Relaxed structures: Fm-3m Co2FeAl(111) on R-3m SmSI(0001)

4 cells of Co2FeAl(111) on 3 of SmSI(0001), with [1-10] along [10-10]; the film is strained by −1.1% and −1.1% in the plane and +1.2% along its normal. The learned potential PET-MAD placed the film on the substrate, for up to three pairs of terminations. DFT then relaxed up to 6 Å on each side of the interface, with the rest of the substrate held and the rest of the film rigid, and the same atoms of each slab alone.

The interface (16 Al, 32 Co, 16 Fe, 12 I, 12 S and 12 Sm atoms), relaxed in r2SCAN+rVV10:
100
Lattice="0 7.8925 0 -6.8351 -3.9462 0 0 0 46.08" pbc="T T F"
I -4.557 0.001 6.616
I 0 0.001 6.616
I -2.279 3.947 6.616
Sm -2.28 -1.315 8.559
Sm -4.558 2.631 8.559
Sm -0.001 2.631 8.559
S -4.556 -2.63 9.277
S -6.834 1.316 9.277
S -2.277 1.316 9.277
S -2.278 -1.315 11.286
S -4.557 2.631 11.286
S 0 2.631 11.286
Sm -4.557 -2.631 12.048
Sm -2.278 1.315 12.048
Sm 0 5.262 12.048
I -4.557 0 14.05
I 0 0 14.05
I -2.278 3.946 14.05
I -2.278 -1.315 17.366
I -4.557 2.631 17.366
I 0 2.631 17.366
Sm -4.557 -2.631 19.369
Sm -2.278 1.315 19.369
Sm 0 5.262 19.369
S -4.557 0 20.13
S 0 0 20.13
S -2.278 3.946 20.13
S -4.558 -2.625 22.215
S -2.273 1.314 22.238
S -0.005 5.254 22.194
Sm -4.573 0.001 22.9
Sm -6.823 3.93 22.899
Sm -2.281 3.963 22.9
I -4.56 2.597 24.984
I -0.023 2.64 24.974
I -2.244 6.59 24.992
Co -5.71 -0.705 27.333
Co -2.314 1.268 27.345
Co -5.732 3.254 27.33
Co -2.321 5.209 27.328
Fe -4.591 1.286 28.22
Fe -1.157 3.239 28.216
Fe -4.589 5.216 28.241
Fe -1.184 7.182 28.217
Co -3.473 -0.689 28.889
Co -0.036 1.244 28.886
Co -3.426 3.253 28.887
Co -0.032 5.216 28.882
Al -5.737 -0.708 29.765
Al -2.312 1.269 29.771
Al -5.723 3.238 29.764
Al -2.311 5.223 29.763
Co -4.589 1.272 30.597
Co -1.171 3.243 30.595
Co -4.589 5.216 30.605
Co -1.173 7.189 30.596
Fe -3.451 -0.703 31.417
Fe -0.034 1.269 31.417
Fe -3.449 3.243 31.417
Fe -0.033 5.216 31.417
Co -5.728 -0.703 32.222
Co -2.312 1.27 32.224
Co -5.73 3.243 32.222
Co -2.311 5.215 32.221
Al -4.59 1.27 33.053
Al -1.172 3.243 33.053
Al -4.59 5.216 33.053
Al -1.172 7.189 33.053
Co -3.45 -0.703 33.878
Co -0.033 1.27 33.878
Co -3.45 3.243 33.878
Co -0.033 5.216 33.878
Fe -5.729 -0.703 34.702
Fe -2.311 1.27 34.702
Fe -5.729 3.243 34.702
Fe -2.311 5.216 34.702
Co -4.59 1.27 35.527
Co -1.172 3.243 35.527
Co -4.59 5.216 35.527
Co -1.172 7.189 35.527
Al -3.45 -0.703 36.352
Al -0.033 1.27 36.352
Al -3.45 3.243 36.352
Al -0.033 5.216 36.352
Co -5.729 -0.703 37.176
Co -2.311 1.27 37.176
Co -5.729 3.243 37.176
Co -2.311 5.216 37.176
Fe -4.59 1.27 38.001
Fe -1.172 3.243 38.001
Fe -4.59 5.216 38.001
Fe -1.172 7.189 38.001
Co -3.45 -0.703 38.825
Co -0.033 1.27 38.825
Co -3.45 3.243 38.825
Co -0.033 5.216 38.825
Al -5.729 -0.703 39.65
Al -2.311 1.27 39.65
Al -5.729 3.243 39.65
Al -2.311 5.216 39.65

The strained slab of Fm-3m Co2FeAl(111) alone (16 Al, 32 Co and 16 Fe atoms), relaxed in r2SCAN+rVV10:
64
Lattice="0 7.8925 0 -6.8351 -3.9462 0 0 0 25.6" pbc="T T F"
Co -5.736 -0.711 6.696
Co -2.319 1.262 6.696
Co -5.736 3.235 6.696
Co -2.319 5.208 6.696
Fe -4.596 1.265 7.546
Fe -1.178 3.238 7.546
Fe -4.596 5.211 7.546
Fe -1.178 7.185 7.546
Co -3.457 -0.709 8.189
Co -0.039 1.264 8.189
Co -3.457 3.237 8.189
Co -0.039 5.21 8.189
Al -5.736 -0.709 9.104
Al -2.318 1.264 9.104
Al -5.736 3.237 9.104
Al -2.318 5.21 9.104
Co -4.595 1.265 9.927
Co -1.178 3.238 9.927
Co -4.595 5.212 9.927
Co -1.178 7.185 9.927
Fe -3.457 -0.709 10.747
Fe -0.039 1.264 10.747
Fe -3.457 3.237 10.747
Fe -0.039 5.211 10.747
Co -5.735 -0.709 11.553
Co -2.318 1.265 11.553
Co -5.735 3.238 11.553
Co -2.318 5.211 11.553
Al -4.595 1.266 12.388
Al -1.178 3.239 12.388
Al -4.595 5.212 12.388
Al -1.178 7.185 12.388
Co -3.456 -0.708 13.212
Co -0.039 1.266 13.212
Co -3.456 3.239 13.212
Co -0.039 5.212 13.212
Fe -5.734 -0.708 14.037
Fe -2.317 1.266 14.037
Fe -5.734 3.239 14.037
Fe -2.317 5.212 14.037
Co -4.595 1.266 14.862
Co -1.178 3.239 14.862
Co -4.595 5.212 14.862
Co -1.178 7.185 14.862
Al -3.456 -0.708 15.686
Al -0.039 1.266 15.686
Al -3.456 3.239 15.686
Al -0.039 5.212 15.686
Co -5.734 -0.708 16.511
Co -2.317 1.266 16.511
Co -5.734 3.239 16.511
Co -2.317 5.212 16.511
Fe -4.595 1.266 17.335
Fe -1.178 3.239 17.335
Fe -4.595 5.212 17.335
Fe -1.178 7.185 17.335
Co -3.456 -0.708 18.16
Co -0.039 1.266 18.16
Co -3.456 3.239 18.16
Co -0.039 5.212 18.16
Al -5.734 -0.708 18.984
Al -2.317 1.266 18.984
Al -5.734 3.239 18.984
Al -2.317 5.212 18.984

The interface (16 Al, 32 Co, 16 Fe, 12 I, 12 S and 12 Sm atoms), relaxed in r2SCAN+rVV10:
100
Lattice="0 7.8925 0 -6.8351 -3.9462 0 0 0 48" pbc="T T F"
I -4.557 0.001 7.212
I 0 0.001 7.212
I -2.279 3.947 7.212
Sm -2.28 -1.315 9.155
Sm -4.558 2.631 9.155
Sm -0.001 2.631 9.155
S -4.556 -2.63 9.873
S -6.834 1.316 9.873
S -2.277 1.316 9.873
S -2.278 -1.315 11.883
S -4.557 2.631 11.883
S 0 2.631 11.883
Sm -4.557 -2.631 12.644
Sm -2.278 1.315 12.644
Sm 0 5.262 12.644
I -4.557 0 14.647
I 0 0 14.647
I -2.278 3.946 14.647
I -2.278 -1.315 17.962
I -4.557 2.631 17.962
I 0 2.631 17.962
Sm -4.557 -2.631 19.965
Sm -2.278 1.315 19.965
Sm 0 5.262 19.965
S -4.557 0 20.727
S 0 0 20.727
S -2.278 3.946 20.727
S -4.548 -2.625 22.793
S -6.833 1.309 22.788
S -2.277 1.308 22.791
Sm -4.555 0.003 23.535
Sm -6.825 3.941 23.536
Sm -2.274 3.938 23.541
I -4.558 2.639 25.539
I -0.007 2.614 25.545
I -2.247 6.566 25.557
Al -4.689 0.252 28.783
Al -1.262 2.224 28.771
Al -4.694 4.205 28.776
Al -1.265 6.179 28.763
Co -3.552 -1.722 29.617
Co -0.132 0.251 29.615
Co -3.545 2.224 29.616
Co -0.132 4.202 29.614
Fe -5.831 -1.722 30.224
Fe -2.41 0.248 30.216
Fe -5.826 2.224 30.218
Fe -2.41 4.197 30.207
Co -4.694 0.242 31.174
Co -1.275 2.215 31.169
Co -4.693 4.187 31.171
Co -1.278 6.162 31.166
Al -3.553 -1.732 31.986
Al -0.137 0.241 31.986
Al -3.553 2.216 31.985
Al -0.138 4.19 31.985
Co -5.832 -1.73 32.782
Co -2.415 0.243 32.782
Co -5.832 2.216 32.782
Co -2.414 4.189 32.782
Fe -4.693 0.242 33.596
Fe -1.276 2.215 33.594
Fe -4.693 4.188 33.594
Fe -1.276 6.161 33.593
Co -3.554 -1.731 34.418
Co -0.136 0.243 34.418
Co -3.554 2.216 34.418
Co -0.136 4.189 34.418
Al -5.832 -1.73 35.242
Al -2.414 0.243 35.242
Al -5.832 2.216 35.242
Al -2.414 4.189 35.242
Co -4.693 0.243 36.067
Co -1.275 2.216 36.067
Co -4.693 4.189 36.067
Co -1.275 6.162 36.067
Fe -3.554 -1.731 36.891
Fe -0.136 0.243 36.891
Fe -3.554 2.216 36.891
Fe -0.136 4.189 36.891
Co -5.832 -1.73 37.716
Co -2.414 0.243 37.716
Co -5.832 2.216 37.716
Co -2.414 4.189 37.716
Al -4.693 0.243 38.541
Al -1.275 2.216 38.541
Al -4.693 4.189 38.541
Al -1.275 6.162 38.541
Co -3.554 -1.731 39.365
Co -0.136 0.243 39.365
Co -3.554 2.216 39.365
Co -0.136 4.189 39.365
Fe -5.832 -1.73 40.19
Fe -2.414 0.243 40.19
Fe -5.832 2.216 40.19
Fe -2.414 4.189 40.19
Co -4.693 0.243 41.014
Co -1.275 2.216 41.014
Co -4.693 4.189 41.014
Co -1.275 6.162 41.014

The strained slab of Fm-3m Co2FeAl(111) alone (16 Al, 32 Co and 16 Fe atoms), relaxed in r2SCAN+rVV10:
64
Lattice="0 7.8925 0 -6.8351 -3.9462 0 0 0 25.6" pbc="T T F"
Al -4.687 0.247 6.736
Al -1.269 2.22 6.736
Al -4.687 4.193 6.736
Al -1.269 6.166 6.736
Co -3.546 -1.724 7.574
Co -0.129 0.249 7.574
Co -3.546 2.222 7.574
Co -0.129 4.195 7.574
Fe -5.825 -1.726 8.187
Fe -2.408 0.247 8.187
Fe -5.825 2.22 8.187
Fe -2.408 4.194 8.187
Co -4.69 0.242 9.139
Co -1.272 2.215 9.139
Co -4.69 4.188 9.139
Co -1.272 6.161 9.139
Al -3.55 -1.731 9.951
Al -0.133 0.242 9.951
Al -3.55 2.215 9.951
Al -0.133 4.189 9.951
Co -5.828 -1.73 10.753
Co -2.41 0.243 10.753
Co -5.828 2.216 10.753
Co -2.41 4.189 10.753
Fe -4.69 0.242 11.563
Fe -1.272 2.215 11.563
Fe -4.69 4.188 11.563
Fe -1.272 6.161 11.563
Co -3.55 -1.731 12.388
Co -0.132 0.242 12.388
Co -3.55 2.216 12.388
Co -0.132 4.189 12.388
Al -5.828 -1.731 13.212
Al -2.411 0.242 13.212
Al -5.828 2.216 13.212
Al -2.411 4.189 13.212
Co -4.689 0.242 14.037
Co -1.272 2.216 14.037
Co -4.689 4.189 14.037
Co -1.272 6.162 14.037
Fe -3.55 -1.731 14.862
Fe -0.132 0.242 14.862
Fe -3.55 2.216 14.862
Fe -0.132 4.189 14.862
Co -5.828 -1.731 15.686
Co -2.411 0.242 15.686
Co -5.828 2.216 15.686
Co -2.411 4.189 15.686
Al -4.689 0.242 16.511
Al -1.272 2.216 16.511
Al -4.689 4.189 16.511
Al -1.272 6.162 16.511
Co -3.55 -1.731 17.335
Co -0.132 0.242 17.335
Co -3.55 2.216 17.335
Co -0.132 4.189 17.335
Fe -5.828 -1.731 18.16
Fe -2.411 0.242 18.16
Fe -5.828 2.216 18.16
Fe -2.411 4.189 18.16
Co -4.689 0.242 18.984
Co -1.272 2.216 18.984
Co -4.689 4.189 18.984
Co -1.272 6.162 18.984

The interface (16 Al, 32 Co, 16 Fe, 12 I, 12 S and 12 Sm atoms), relaxed in r2SCAN+rVV10:
100
Lattice="0 7.8925 0 -6.8351 -3.9462 0 0 0 46.08" pbc="T T F"
I -4.557 0.001 6.503
I 0 0.001 6.503
I -2.279 3.947 6.503
Sm -2.28 -1.315 8.447
Sm -4.558 2.631 8.447
Sm -0.001 2.631 8.447
S -4.556 -2.63 9.165
S -6.834 1.316 9.165
S -2.277 1.316 9.165
S -2.278 -1.315 11.174
S -4.557 2.631 11.174
S 0 2.631 11.174
Sm -4.557 -2.631 11.936
Sm -2.278 1.315 11.936
Sm 0 5.262 11.936
I -4.557 0 13.938
I 0 0 13.938
I -2.278 3.946 13.938
I -2.278 -1.315 17.254
I -4.557 2.631 17.254
I 0 2.631 17.254
Sm -4.557 -2.631 19.256
Sm -2.278 1.315 19.256
Sm 0 5.262 19.256
S -4.557 0 20.018
S 0 0 20.018
S -2.278 3.946 20.018
S -2.277 1.334 22.094
S -4.546 5.252 22.093
S -0.011 5.251 22.094
Sm -4.553 -0.001 22.818
Sm -2.28 3.949 22.824
Sm -0.002 7.89 22.816
I -6.774 -1.354 24.861
I -2.275 -1.246 24.869
I -4.62 2.598 24.867
Fe -5.794 -1.948 27.52
Fe -2.329 -0.029 27.525
Fe -5.684 2.011 27.528
Fe -2.306 3.936 27.556
Co -4.603 0.006 28.257
Co -1.21 1.962 28.278
Co -4.587 3.991 28.272
Co -1.157 5.915 28.264
Al -3.451 -1.953 29.038
Al -0.036 0.008 29.021
Al -3.472 1.982 29.033
Al -0.04 3.948 29.03
Co -5.739 -1.962 29.865
Co -2.317 0.011 29.867
Co -5.737 1.985 29.869
Co -2.319 3.956 29.875
Fe -4.599 0.01 30.731
Fe -1.181 1.981 30.733
Fe -4.599 3.958 30.731
Fe -1.179 5.93 30.729
Co -3.458 -1.962 31.522
Co -0.041 0.011 31.519
Co -3.458 1.985 31.521
Co -0.041 3.958 31.52
Al -5.736 -1.961 32.35
Al -2.318 0.013 32.351
Al -5.736 1.986 32.352
Al -2.318 3.959 32.356
Co -4.597 0.013 33.171
Co -1.179 1.986 33.171
Co -4.597 3.959 33.171
Co -1.179 5.932 33.171
Fe -3.458 -1.96 33.995
Fe -0.04 0.013 33.995
Fe -3.458 1.986 33.995
Fe -0.04 3.959 33.995
Co -5.736 -1.96 34.82
Co -2.319 0.013 34.82
Co -5.736 1.986 34.82
Co -2.319 3.959 34.82
Al -4.597 0.013 35.644
Al -1.179 1.986 35.644
Al -4.597 3.959 35.644
Al -1.179 5.932 35.644
Co -3.458 -1.96 36.469
Co -0.04 0.013 36.469
Co -3.458 1.986 36.469
Co -0.04 3.959 36.469
Fe -5.736 -1.96 37.293
Fe -2.319 0.013 37.293
Fe -5.736 1.986 37.293
Fe -2.319 3.959 37.293
Co -4.597 0.013 38.118
Co -1.179 1.986 38.118
Co -4.597 3.959 38.118
Co -1.179 5.932 38.118
Al -3.458 -1.96 38.943
Al -0.04 0.013 38.943
Al -3.458 1.986 38.943
Al -0.04 3.959 38.943
Co -5.736 -1.96 39.767
Co -2.319 0.013 39.767
Co -5.736 1.986 39.767
Co -2.319 3.959 39.767

The strained slab of Fm-3m Co2FeAl(111) alone (16 Al, 32 Co and 16 Fe atoms), relaxed in r2SCAN+rVV10:
64
Lattice="0 7.8925 0 -6.8351 -3.9462 0 0 0 25.6" pbc="T T F"
Fe -5.749 -1.96 6.755
Fe -2.332 0.013 6.755
Fe -5.749 1.986 6.755
Fe -2.332 3.959 6.755
Co -4.611 0.011 7.471
Co -1.193 1.984 7.471
Co -4.611 3.958 7.471
Co -1.193 5.931 7.471
Al -3.472 -1.962 8.255
Al -0.054 0.011 8.255
Al -3.472 1.984 8.255
Al -0.054 3.957 8.255
Co -5.749 -1.961 9.087
Co -2.332 0.012 9.087
Co -5.749 1.986 9.087
Co -2.332 3.959 9.087
Fe -4.611 0.011 9.947
Fe -1.193 1.984 9.947
Fe -4.611 3.957 9.947
Fe -1.193 5.931 9.947
Co -3.471 -1.96 10.736
Co -0.053 0.013 10.736
Co -3.471 1.986 10.736
Co -0.053 3.959 10.736
Al -5.748 -1.959 11.572
Al -2.331 0.014 11.572
Al -5.748 1.987 11.572
Al -2.331 3.96 11.572
Co -4.609 0.015 12.388
Co -1.191 1.988 12.388
Co -4.609 3.961 12.388
Co -1.191 5.934 12.388
Fe -3.47 -1.958 13.212
Fe -0.052 0.015 13.212
Fe -3.47 1.988 13.212
Fe -0.052 3.961 13.212
Co -5.748 -1.958 14.037
Co -2.33 0.015 14.037
Co -5.748 1.988 14.037
Co -2.33 3.961 14.037
Al -4.609 0.015 14.862
Al -1.191 1.988 14.862
Al -4.609 3.961 14.862
Al -1.191 5.934 14.862
Co -3.47 -1.958 15.686
Co -0.052 0.015 15.686
Co -3.47 1.988 15.686
Co -0.052 3.961 15.686
Fe -5.748 -1.958 16.511
Fe -2.33 0.015 16.511
Fe -5.748 1.988 16.511
Fe -2.33 3.961 16.511
Co -4.609 0.015 17.335
Co -1.191 1.988 17.335
Co -4.609 3.961 17.335
Co -1.191 5.934 17.335
Al -3.47 -1.958 18.16
Al -0.052 0.015 18.16
Al -3.47 1.988 18.16
Al -0.052 3.961 18.16
Co -5.748 -1.958 18.984
Co -2.33 0.015 18.984
Co -5.748 1.988 18.984
Co -2.33 3.961 18.984
